Relaxed structures: amorphous Zr67Al33 oxynitride with 49% N

A learned potential made each cell by melting and quenching, and DFT then relaxed it at 0 K.

A cell of the glass, with its volume free (Al13N29O30Zr27), relaxed in r2SCAN+rVV10:
99
Lattice="10.7732 0 0 0 10.7732 0 0 0 10.7732" pbc="T T T"
N 4.098 3.798 0.235
Al 2.061 6.595 0.244
N 6.454 5.973 0.34
O 1.016 8.084 0.318
Zr 10.47 0.893 0.37
O 0.92 2.755 0.609
N 8.751 2.077 0.831
Zr 2.338 9.743 0.824
Zr 5.668 10.127 0.807
O 10.284 4.862 1.235
Zr 8.293 5.427 1.16
Zr 9.833 8.543 1.236
Zr 4.956 6.796 1.459
O 1.979 5.683 1.725
N 0.59 10.434 1.786
O 3.888 10.639 1.94
Al 4.262 3.796 2.084
O 6.97 0.181 2.197
O 3.049 8.165 2.2
Zr 0.951 3.979 2.425
N 5.753 8.531 2.376
Zr 7.485 2.267 2.5
O 5.405 2.466 2.546
O 8.547 6.903 2.58
N 7.712 4.271 2.77
O 4.554 5.414 2.782
N 2.798 3.087 3.027
O 9.284 9.373 3.234
Al 4.141 9.083 3.435
Zr 7.074 9.591 3.638
Zr 3.972 1.297 3.677
Zr 2.295 6.632 3.663
Zr 0.333 0.239 3.798
O 0.167 2.362 3.952
N 0.824 5.024 4.115
N 2.24 0.183 4.24
Zr 7.907 5.749 4.225
O 8.363 1.661 4.277
N 5.168 10.393 4.435
N 0.78 7.633 4.52
Al 9.918 8.502 4.69
N 3.602 7.916 4.842
Al 9.552 2.849 4.98
Zr 2.216 3.632 5.044
O 9.26 4.555 5.254
O 3.132 5.353 5.321
O 6.422 6.502 5.348
N 8.992 7.131 5.432
Al 10.572 5.98 5.466
N 3.552 2.101 5.638
N 10.69 9.914 5.593
N 7.641 9.735 5.686
Al 2.406 0.67 6.049
O 6.484 2.631 6.063
Zr 4.534 6.606 6.15
Al 4.845 10.005 6.217
Zr 7.56 0.987 6.284
Zr 1.796 8.391 6.356
O 9.573 2.02 6.558
O 0.888 3.884 6.607
Zr 7.499 7.902 6.706
O 5.456 8.512 6.903
N 3.156 10.031 6.948
Zr 4.827 2.705 7.232
N 0.429 6.632 7.163
O 5.716 0.421 7.332
N 1.182 1.035 7.384
Zr 10.292 10.535 7.422
N 3.11 7.179 7.606
Al 0.287 2.56 7.654
N 4.029 4.535 7.81
Zr 2.004 5.36 7.87
O 8.321 0.494 8.222
O 8.76 8.67 8.241
N 6.247 6.662 8.425
N 0.904 9.262 8.351
Al 2.325 10.743 8.535
N 3.708 1.551 8.714
O 6.266 3.213 8.893
O 1.406 3.539 8.933
Zr 4.515 8.03 8.899
Al 5.076 0.425 9.044
Zr 10.574 7.648 8.95
O 10.047 2.238 9.184
Zr 5.268 4.901 9.528
Al 7.901 9.994 9.509
Zr 7.919 2.253 9.672
O 1.016 5.887 9.726
O 8.578 4.32 9.945
Al 7.322 7.12 9.884
N 4.044 9.841 9.994
N 6.566 0.601 10.142
O 6.655 8.776 10.131
O 1.701 0.496 10.236
Zr 2.746 2.575 10.165
Zr 10.536 4.103 10.206
N 3.799 6.783 10.422
N 9.087 7.145 10.565
N 9.343 9.997 10.669

A cell of the glass, with its volume free (Al13N29O30Zr27), relaxed in r2SCAN+rVV10:
99
Lattice="10.8122 0 0 0 10.8122 0 0 0 10.8122" pbc="T T T"
Zr 7.09 5.844 0.024
Zr 7.092 0.286 0.308
O 0.416 5.266 0.515
N 3.604 1.805 0.616
N 6.005 4.084 0.571
N 5.219 10.111 0.627
O 3.195 4.919 0.717
N 8.537 4.691 1.047
N 2.461 9.697 1.048
Zr 3.349 7.593 1.333
O 1.108 2.974 1.4
O 7.201 7.402 1.47
N 8.033 1.867 1.607
Zr 4.344 3.493 1.64
N 10.093 7.479 1.556
O 8.319 9.998 1.58
O 10.77 0.277 1.651
Al 1.729 4.761 1.736
Al 9.891 5.668 1.713
Al 8.589 8.343 2.077
O 1.915 6.475 2.215
Al 9.124 0.564 2.401
Al 1.382 10.241 2.47
Zr 7.345 3.675 2.575
Zr 4.303 10.461 2.605
O 4.517 6.405 2.748
Al 1.671 2.394 3.044
N 2.657 3.948 3.174
O 3.051 8.823 3.225
N 2.408 0.704 3.429
N 5.411 3.559 3.393
O 10.516 5.397 3.384
O 7.717 5.648 3.449
Zr 6.287 7.098 3.398
N 5.507 9.046 3.639
O 0.386 9.221 3.556
Zr 0.833 7.24 3.663
O 5.652 0.772 3.87
O 8.18 8.449 3.894
N 8.947 0.287 4.228
O 0.614 2.336 4.535
Zr 3.742 5.119 4.49
N 7.85 3.351 4.635
Zr 6.897 10.161 4.813
Zr 9 5.394 5.002
N 2.445 6.896 4.957
Zr 5.816 2.433 5.138
Zr 4.006 8.318 5.058
Zr 9.911 9.406 5.183
N 5.316 6.652 5.312
Zr 9.015 1.969 5.528
O 10.506 7.245 5.467
Zr 2.031 0.719 5.556
Al 0.796 3.478 5.88
O 4.89 4.083 6.008
N 2.26 4.515 6.149
O 3.025 9.811 6.102
O 0.431 10.485 6.08
N 7.177 1.187 6.28
N 9.973 4.092 6.294
O 5.592 9.58 6.317
N 3.974 1.51 6.508
N 8.017 6.178 6.72
O 8.439 9.474 6.66
Zr 1.577 6.355 6.813
Zr 5.963 5.708 7.018
Al 4.349 10.594 7.04
O 1.338 2.198 7.062
O 9.628 1.358 7.508
Zr 3.361 3.307 7.468
O 3.211 6.725 7.83
Zr 9.257 5.052 8.13
Zr 7.964 8.046 8.064
Zr 7.889 0.559 8.151
O 6.101 7.357 8.272
Al 0.223 1.934 8.473
N 4.869 4.429 8.543
N 0.286 6.099 8.573
O 4.119 10.074 8.728
N 7.583 4.457 9.192
N 10.226 3.412 9.28
N 2.279 3.815 9.337
N 7.275 9.648 9.346
O 8.75 6.92 9.547
N 6.841 1.783 9.561
Al 6.036 3.463 9.569
Zr 3.589 5.732 9.625
Al 0.703 4.646 9.651
Zr 5.409 8.802 9.744
N 1.259 1.051 9.805
O 10.658 9.308 9.904
O 9.173 0.841 10.117
Zr 3.132 0.075 10.419
Zr 0.1 7.464 10.383
Zr 8.602 2.966 10.513
O 2.157 7.232 10.471
Al 10.699 0.076 10.64
Al 2.009 2.537 10.704
N 4.9 7.025 10.698

A cell of the glass, with its volume free (Al13N29O30Zr27), relaxed in r2SCAN+rVV10:
99
Lattice="10.8337 0 0 0 10.8337 0 0 0 10.8337" pbc="T T T"
Zr 6.831 5.712 0.044
Zr 4.138 3.621 0.136
O 1.871 0.423 0.176
N 8.838 6.136 0.239
N 0.529 8.71 0.174
O 9.793 0.619 0.342
N 3.547 9.008 0.424
Zr 5.847 8.777 0.547
O 7.27 1.452 0.625
N 6.032 3.911 0.716
N 8.236 8.863 0.934
O 9.05 3.316 0.972
Zr 10.367 4.976 0.963
N 6.055 6.974 1.589
Zr 10.81 2.016 1.659
Zr 8.191 10.727 1.689
Zr 1.835 9.909 1.75
O 2.327 6.545 1.866
O 3.506 3.935 2.026
O 6.134 10.199 2.045
Zr 7.35 3.14 2.221
Zr 4.342 6.006 2.269
O 10.43 6.568 2.428
Zr 8.374 7.123 2.394
N 7.86 5.117 2.636
O 0.342 3.803 2.679
O 9.063 1.572 2.826
N 0.746 0.536 2.927
Al 1.146 6.87 3.157
Al 5.102 0.073 3.339
N 3.313 10.463 3.312
N 5.506 1.879 3.447
O 1.535 8.538 3.469
O 8.765 9.936 3.498
Al 4.198 3.217 3.564
N 5.041 4.872 4.003
O 3.997 7.31 3.985
Al 2.142 0.831 4.214
Al 3.154 8.852 4.214
O 7.493 3.23 4.343
N 2.66 2.614 4.439
N 7.911 7.312 4.373
Zr 10.072 0.384 4.515
Zr 1.064 3.813 4.57
Zr 7.173 5.352 4.641
O 1.367 5.916 4.646
N 5.625 10.05 4.915
Zr 7.547 9.217 5.009
Al 6.395 1.915 5.086
Al 4.484 6.117 5.238
N 10.537 2.465 5.365
Al 8.794 2.886 5.521
N 1.114 0.207 5.714
N 8.013 1.187 5.79
O 3.087 8.889 5.998
O 9.416 9.74 6.007
O 5.988 6.478 6.073
N 8.281 4.466 6.388
O 5.567 2.748 6.524
O 3.431 5.706 6.576
Zr 1.538 6.469 6.749
O 0.602 8.272 6.786
Zr 4.995 9.565 6.834
Al 1.695 9.682 6.766
Al 0.518 1.601 6.862
N 7.077 9.246 7.124
N 0.416 4.925 7.287
Al 9.76 8.512 7.285
Al 9.467 5.229 7.627
Zr 8.311 0.209 7.651
N 1.905 2.317 7.742
O 4.18 0.281 7.752
Zr 7.002 3.643 7.833
Zr 6.94 7.253 7.842
Zr 3.848 2.376 7.867
N 9.042 6.976 7.971
O 4.84 7.892 8.05
N 10.132 1.28 8.296
O 1.889 10.062 8.513
Zr 4.171 5.987 8.633
N 6.194 5.283 8.729
O 2.308 6.962 8.675
N 7.318 1.723 8.789
N 9.537 9.544 8.802
O 8.877 4.08 8.92
Zr 1.264 3.887 8.992
N 3.347 4.083 9.023
Zr 0.238 10.651 9.641
Zr 3.531 10.606 9.832
Zr 9.077 2.345 9.948
O 6.864 7.676 9.86
N 4.379 1.771 10
O 5.679 10.309 9.956
Al 6.14 1.183 10.116
Zr 9.356 8.002 10.262
O 0.848 5.657 10.427
N 0.368 3.02 10.64
Zr 2.071 7.321 10.717
O 4.096 5.969 10.751

A cell of the glass, with its volume free (Al14N30O32Zr28), relaxed in r2SCAN+rVV10:
104
Lattice="10.8184 0 0 0 10.8184 0 0 0 10.8184" pbc="T T T"
Al 5.929 10.644 0.127
O 7.628 10.159 0.209
N 5.995 1.651 0.406
Zr 7.62 2.828 0.476
O 6.306 7.436 0.483
Zr 2.585 10.128 0.699
O 4.648 9.646 0.875
Zr 9.631 0.216 0.981
Zr 1.431 2.327 1.078
O 9.116 6.19 1.242
O 1.279 6.395 1.4
O 3.062 1.12 1.663
Zr 4.679 4.741 1.748
O 6.707 4.196 1.786
N 9.401 8.836 1.802
N 10.773 3.822 1.889
Al 5.413 8.33 1.873
N 2.799 3.733 2.182
N 8.236 1.596 2.294
O 1.687 9.425 2.286
N 0.296 1.022 2.353
O 4.517 6.672 2.386
Zr 0.26 7.956 2.437
O 6.738 9.452 2.452
Al 8.847 5.832 2.956
Zr 1.196 4.821 3.062
Al 7.256 0.247 3.201
Al 8.141 8.653 3.16
Zr 3.744 2.087 3.381
Zr 10.001 2.301 3.633
O 4.691 8.735 3.625
Zr 6.979 3.104 3.667
N 5.013 3.804 3.722
O 7.624 7.012 3.683
Al 1.159 10.722 3.698
N 8.639 4.266 3.855
N 10.456 6.501 3.903
N 5.722 0.988 3.963
Al 4.075 7.144 4.05
O 0.262 9.21 4.247
O 8.369 10.029 4.205
N 2.899 0.18 4.4
Al 4.607 10.297 4.367
N 0.468 3.74 4.752
N 2.485 7.124 4.927
O 0.154 0.896 4.951
O 8.31 1.711 4.994
N 3.07 2.726 5.241
Al 6.833 6.629 5.337
N 5.027 6.21 5.36
Zr 0.611 7.683 5.524
Zr 9.669 4.83 5.61
Zr 4.655 3.984 5.801
O 6.588 3.434 5.902
Zr 9.483 10.599 5.931
Al 1.613 3.379 6.126
O 4.901 10.438 6.146
Zr 6.579 1.294 6.214
O 7.052 8.104 6.246
Zr 3.113 0.886 6.377
N 7.95 5.674 6.449
O 2.427 4.833 6.846
Zr 3.529 6.612 6.776
O 10.656 6.21 6.856
N 10.16 8.856 6.924
N 7.638 10.616 6.936
O 4.709 2.086 7.144
O 9.529 3.588 7.27
Zr 8.605 7.398 7.629
O 1.784 7.82 7.61
Zr 6.019 9.267 7.632
N 1.605 2.451 7.741
N 10.085 0.581 7.905
Zr 7.656 4.237 8.046
O 4.582 5.046 7.954
N 2.455 10.492 8.075
O 7.276 2.12 8.15
N 4.506 7.827 8.26
Al 0.536 6.747 8.409
Zr 0.313 9.812 8.613
Al 2.994 8.801 8.67
Zr 10.325 2.456 8.816
Zr 2.696 4.214 8.92
O 7.359 6.083 8.938
N 7.573 8.69 8.882
Zr 8.14 0.085 9.013
Al 2.182 1.245 9.047
N 5.741 10.817 9.082
Zr 5.395 2.076 9.271
N 1.429 5.686 9.522
N 9.892 7.047 9.477
Zr 5.479 6.387 9.594
O 3.386 2.384 9.764
O 6.342 3.893 9.751
O 9.073 4.103 9.774
O 9.794 9.714 10.101
O 0.858 3.382 10.178
N 2.309 8.436 10.319
N 1.194 0.582 10.445
N 9.109 1.568 10.352
N 3.907 5.501 10.672
Zr 8.419 8.041 10.73
Zr 10.475 5.181 10.796
Al 2.403 6.648 10.793

A cell of the glass, with its volume free (Al13N29O30Zr27), relaxed in r2SCAN+rVV10:
99
Lattice="10.7564 0 0 0 10.7564 0 0 0 10.7564" pbc="T T T"
O 0.33 0.427 0.435
O 2.952 9.185 0.519
O 1.422 5.37 0.633
O 9.498 2.599 0.748
Zr 0.064 6.82 1.047
N 6.358 8.072 1.087
O 3.584 1.072 1.331
O 3.819 3.793 1.321
Al 4.394 5.464 1.302
O 6.159 5.067 1.411
N 9.227 8.379 1.504
Zr 7.442 9.813 1.543
N 9.489 5.349 1.707
Zr 7.721 6.442 1.704
Al 10.423 1.46 1.819
N 7.332 1.368 1.892
Zr 4.343 8.366 1.891
O 0.853 2.833 2.026
Zr 2.106 10.57 2.01
Zr 6.266 3.142 2.257
O 0.945 7.659 2.709
N 3.835 6.415 2.763
N 0.185 10.692 2.847
N 5.732 9.726 2.942
Zr 2.685 3.196 3.205
Zr 10.011 4.087 3.289
N 3.129 9.416 3.327
O 9.637 1.979 3.445
Al 2.058 6.466 3.383
Zr 10.178 8.934 3.443
O 8.358 10.065 3.502
Al 8.059 1.095 3.627
N 4.858 2.663 3.64
O 7.651 3.871 3.551
O 7.177 6.869 3.6
N 1.165 4.877 3.693
Zr 4.595 0.499 3.845
N 2.41 1.251 3.76
Zr 6.921 8.653 4.407
Al 4.374 6.333 4.544
Zr 0.564 0.98 4.7
O 6.763 0.895 4.849
O 9.076 8.04 4.929
O 4.944 7.963 4.997
N 2.573 6.755 5.186
Al 4.729 3.526 5.298
N 2.918 3.713 5.349
O 9.651 4.361 5.299
N 5.503 5.201 5.426
Zr 2.682 8.901 5.419
Zr 7.564 4.741 5.536
Al 1.716 5.083 5.489
N 0.725 9.773 5.465
O 4.202 10.559 5.686
N 9.379 1.151 6.021
Al 7.569 1.371 6.36
O 6.996 8.487 6.412
O 4.699 2.418 6.708
N 7.459 3.179 6.738
N 1.069 1.692 6.81
Zr 9.033 7.646 6.875
Zr 5.209 7.647 7.042
O 1.145 4.457 7.095
O 0.096 7.044 7.135
Zr 2.652 2.847 7.348
Zr 10.061 2.879 7.261
Zr 10.537 10.557 7.25
O 8.065 5.919 7.375
N 3.474 8.783 7.479
Zr 4.7 10.651 7.65
N 6.69 0.816 7.94
Al 0.692 5.826 8.223
N 9.079 9.301 8.173
Zr 5.976 2.899 8.31
O 5.282 6.143 8.334
O 3.734 1.199 8.739
O 2.319 6.357 8.657
N 5.866 8.988 8.685
Al 7.421 10.024 8.69
N 9.803 1.581 8.874
O 4.058 3.9 8.936
N 1.046 10.163 8.928
Al 8.436 5.193 9.029
N 10.205 4.785 9.106
Al 3.801 5.64 9.21
O 7.598 3.68 9.357
Zr 2.256 8.485 9.396
Al 0.743 1.139 9.564
N 1.748 2.657 9.766
Zr 6.055 7.372 9.973
N 0.408 7.802 10.053
O 7.84 6.401 10.172
Zr 10.022 9.488 10.157
Zr 7.999 1.788 10.414
O 5.824 2.253 10.384
N 8.002 10.452 10.41
Zr 3.704 2.322 10.569
N 4.205 6.648 10.692
Zr 0.345 3.846 10.755

A cell of the glass, with its volume free (Al14N30O30Zr27), relaxed in r2SCAN+rVV10:
101
Lattice="10.8603 0 0 0 10.8603 0 0 0 10.8603" pbc="T T T"
O 5.628 9.899 0.031
Zr 0.871 10.046 0.018
N 2.834 9.173 0.248
O 2.638 2.262 0.375
Al 0.877 2.237 0.832
N 5.539 2.161 0.858
Zr 9.7 4.528 0.902
Zr 1.994 7.322 0.998
O 2.687 5.272 1.11
N 8.576 1.717 1.167
Zr 6.68 6.419 1.166
O 8.768 6.652 1.222
N 0.246 8.348 1.255
N 0.689 0.602 1.702
Al 3.898 2.025 1.745
Zr 4.335 9.364 1.662
Zr 9.449 0.124 2.03
O 0.278 5.789 2.046
O 0.267 3.308 2.118
Zr 7.075 2.365 2.322
N 5.845 8.085 2.317
O 8.839 9.111 2.431
O 3.228 7.759 2.585
N 3.993 0.276 2.747
N 8.503 4.103 2.765
O 6.045 5.53 2.848
Zr 10.059 7.4 2.797
Zr 1.879 4.566 2.936
N 2.909 2.79 3.108
N 7.065 0.387 3.427
Zr 1.953 0.568 3.423
Zr 7.157 8.98 3.622
O 5.532 2.553 3.806
O 8.235 7.117 3.793
Zr 10.009 3.091 3.883
O 3.422 5.282 3.925
O 1.377 9.599 3.877
O 9.612 1.13 4.02
Al 5.313 0.784 4.102
Zr 4.68 6.891 4.103
Al 4.364 3.796 4.315
Zr 7.514 5.338 4.5
O 0.164 7.04 4.617
N 0.76 4.087 4.877
Al 8.191 0.579 4.991
O 1.352 1.311 5.206
N 5.627 5.062 5.285
N 6.098 8.068 5.273
O 8.412 9.706 5.294
O 8.845 3.894 5.363
Zr 1.509 8.458 5.478
N 5.118 0.207 5.806
Al 1.919 2.89 5.841
N 3.354 7.545 5.799
O 3.654 3.311 5.901
Zr 10.537 5.532 6.075
N 7.78 1.586 6.436
N 8.576 6.27 6.351
Zr 4.595 9.189 6.504
Zr 7.848 8.292 6.6
O 2.496 9.947 6.588
O 10.804 9.351 6.722
Al 8.407 3.205 6.982
Zr 5.027 4.391 7.116
Zr 0.935 0.361 7.26
N 0.981 6.766 7.444
Zr 6.284 0.663 7.503
N 1.663 2.342 7.581
N 9.942 4.246 7.778
Al 2.988 7.175 7.812
N 6.564 9.483 7.82
N 7.03 4.171 7.953
Al 10.637 8.151 7.968
O 3.987 5.762 8.088
O 10.135 1.395 8.175
N 8.911 7.753 8.489
N 4.144 8.493 8.545
Al 0.242 3.056 8.637
Zr 8.569 5.623 8.56
N 4.483 3.411 9.045
N 4.477 0.528 9.052
Zr 2.989 1.948 9.147
Al 0.872 5.852 9.108
N 1.753 0.072 9.17
O 1.635 4.274 9.282
N 7.083 1.533 9.438
Al 5.879 8.769 9.404
Al 3.334 9.913 9.383
O 0.273 8.532 9.567
O 2.305 6.716 9.795
Zr 6.376 3.506 9.909
Zr 9.069 1.259 9.975
Zr 3.507 4.989 10.083
O 10.248 5.917 10.072
O 6.982 7.694 10.33
Al 5.718 0.765 10.441
N 10.544 2.837 10.428
O 7.96 4.675 10.584
Zr 9.266 8.162 10.575
O 5.385 5.309 10.846
N 9.502 10.28 10.799
